Relaxed structures: Ag(111) on LaInO3(010) (orthorhombic perovskite structure)

The metal film is strained to fit the substrate, and the learned potential PET-MAD placed it. DFT then relaxed the substrate's upper half and the film's two nearest planes, with the rest of the film rigid.

The substrate's slab alone (12 In, 12 La and 36 O atoms), relaxed in r2SCAN+rVV10:
60
Lattice="5.7177 0 0 0 17.8028 0 0 0 28.4115" pbc="T T F"
O 5.253 2.926 5.5
O 5.253 8.86 5.5
O 5.253 14.795 5.5
In 3.535 3.73 5.789
In 3.535 9.665 5.789
In 3.535 15.599 5.789
O 2.039 4.928 6.156
O 2.039 10.862 6.156
O 2.039 16.796 6.156
La 0.484 3.444 7.538
La 0.484 9.379 7.538
La 0.484 15.313 7.538
O 3.12 2.696 7.614
O 3.12 8.63 7.614
O 3.12 14.564 7.614
O 5.035 5.474 7.747
O 5.035 11.409 7.747
O 5.035 17.343 7.747
La 2.913 0.349 7.884
La 2.913 6.284 7.884
La 2.913 12.218 7.884
O 1.119 1.79 9.297
O 1.74 4.758 9.297
O 1.119 7.725 9.297
O 1.74 10.692 9.297
O 1.119 13.659 9.297
O 1.74 16.626 9.297
In 2.895 2.973 9.82
In 5.711 5.927 9.763
In 2.891 8.907 9.822
In 5.713 11.862 9.762
In 2.89 14.843 9.823
In 5.715 17.797 9.762
O 3.944 1.129 10.167
O 3.942 7.065 10.17
O 3.944 13.001 10.17
O 4.59 4.192 10.469
O 4.587 10.127 10.468
O 4.588 16.062 10.469
La 2.849 5.595 11.737
La 2.858 11.53 11.738
La 2.864 17.468 11.74
O 2.204 3.309 11.78
O 2.196 9.246 11.783
O 2.195 15.184 11.785
O 0.652 0.27 11.928
O 0.637 6.201 11.929
O 0.646 12.135 11.929
La 5.706 2.638 11.954
La 5.698 8.568 11.951
La 5.697 14.503 11.953
O 4.031 0.935 13.378
O 4.01 6.846 13.389
O 4.022 12.792 13.382
In 5.45 5.603 13.798
In 5.46 11.542 13.795
In 5.466 17.483 13.794
O 0.108 3.733 13.971
O 0.043 9.655 13.968
O 0.033 15.595 13.968

The substrate's slab alone (12 In, 12 La and 36 O atoms), relaxed in r2SCAN+rVV10:
60
Lattice="5.7177 0 0 0 17.8028 0 0 0 28.4115" pbc="T T F"
O 5.253 2.926 5.5
O 5.253 8.86 5.5
O 5.253 14.795 5.5
In 3.535 3.73 5.789
In 3.535 9.665 5.789
In 3.535 15.599 5.789
O 2.039 4.928 6.156
O 2.039 10.862 6.156
O 2.039 16.796 6.156
La 0.484 3.444 7.538
La 0.484 9.379 7.538
La 0.484 15.313 7.538
O 3.12 2.696 7.614
O 3.12 8.63 7.614
O 3.12 14.564 7.614
O 5.035 5.474 7.747
O 5.035 11.409 7.747
O 5.035 17.343 7.747
La 2.913 0.349 7.884
La 2.913 6.284 7.884
La 2.913 12.218 7.884
O 1.119 1.79 9.297
O 1.74 4.758 9.297
O 1.119 7.725 9.297
O 1.74 10.692 9.297
O 1.119 13.659 9.297
O 1.74 16.626 9.297
In 2.851 2.963 9.847
In 0.025 5.93 9.758
In 2.851 8.898 9.847
In 0.025 11.864 9.758
In 2.851 14.832 9.847
In 0.025 17.799 9.758
O 3.977 1.147 10.218
O 3.977 7.081 10.218
O 3.977 13.015 10.218
O 4.561 4.205 10.393
O 4.561 10.14 10.393
O 4.561 16.074 10.393
O 2.133 3.338 11.81
O 2.133 9.272 11.81
O 2.133 15.206 11.81
O 0.802 0.295 11.916
La 5.619 2.653 11.878
La 3.017 5.516 11.857
O 0.802 6.229 11.916
La 5.619 8.587 11.878
La 3.017 11.451 11.857
O 0.802 12.164 11.916
La 5.619 14.521 11.878
La 3.017 17.385 11.857
O 4.156 1.124 13.329
O 4.156 7.058 13.329
O 4.156 12.992 13.329
O 4.883 3.986 13.608
O 4.883 9.921 13.608
O 4.883 15.855 13.608
In 5.608 5.784 13.747
In 5.608 11.718 13.747
In 5.608 17.652 13.747

The strained film alone (56 Ag atoms), relaxed in r2SCAN+rVV10:
56
Lattice="5.7177 0 0 0 17.8028 0 0 0 28.4115" pbc="T T F"
Ag 1.93 2.171 16.089
Ag 4.788 2.171 16.089
Ag 0.704 4.714 16.089
Ag 3.563 4.714 16.089
Ag 2.338 7.258 16.089
Ag 5.197 7.258 16.089
Ag 1.113 9.801 16.089
Ag 3.972 9.801 16.089
Ag 2.746 12.344 16.089
Ag 5.605 12.344 16.089
Ag 1.521 14.887 16.089
Ag 4.38 14.887 16.089
Ag 0.296 17.431 16.089
Ag 3.155 17.431 16.089
Ag 1.689 0.526 18.413
Ag 4.548 0.526 18.413
Ag 0.463 3.069 18.413
Ag 3.322 3.069 18.413
Ag 2.097 5.612 18.413
Ag 4.956 5.612 18.413
Ag 0.872 8.155 18.413
Ag 3.731 8.155 18.413
Ag 2.505 10.699 18.413
Ag 5.364 10.699 18.413
Ag 1.28 13.242 18.413
Ag 4.139 13.242 18.413
Ag 0.055 15.785 18.413
Ag 2.914 15.785 18.413
Ag 0.244 1.407 20.727
Ag 3.103 1.407 20.727
Ag 1.878 3.95 20.727
Ag 4.737 3.95 20.727
Ag 0.652 6.493 20.727
Ag 3.511 6.493 20.727
Ag 2.286 9.037 20.727
Ag 5.145 9.037 20.727
Ag 1.061 11.58 20.727
Ag 3.92 11.58 20.727
Ag 2.695 14.123 20.727
Ag 5.553 14.123 20.727
Ag 1.469 16.666 20.727
Ag 4.328 16.666 20.727
Ag 1.742 2.255 23.079
Ag 4.6 2.255 23.079
Ag 0.516 4.798 23.079
Ag 3.375 4.798 23.079
Ag 2.15 7.341 23.079
Ag 5.009 7.341 23.079
Ag 0.925 9.884 23.079
Ag 3.784 9.884 23.079
Ag 2.558 12.428 23.079
Ag 5.417 12.428 23.079
Ag 1.333 14.971 23.079
Ag 4.192 14.971 23.079
Ag 0.108 17.514 23.079
Ag 2.967 17.514 23.079
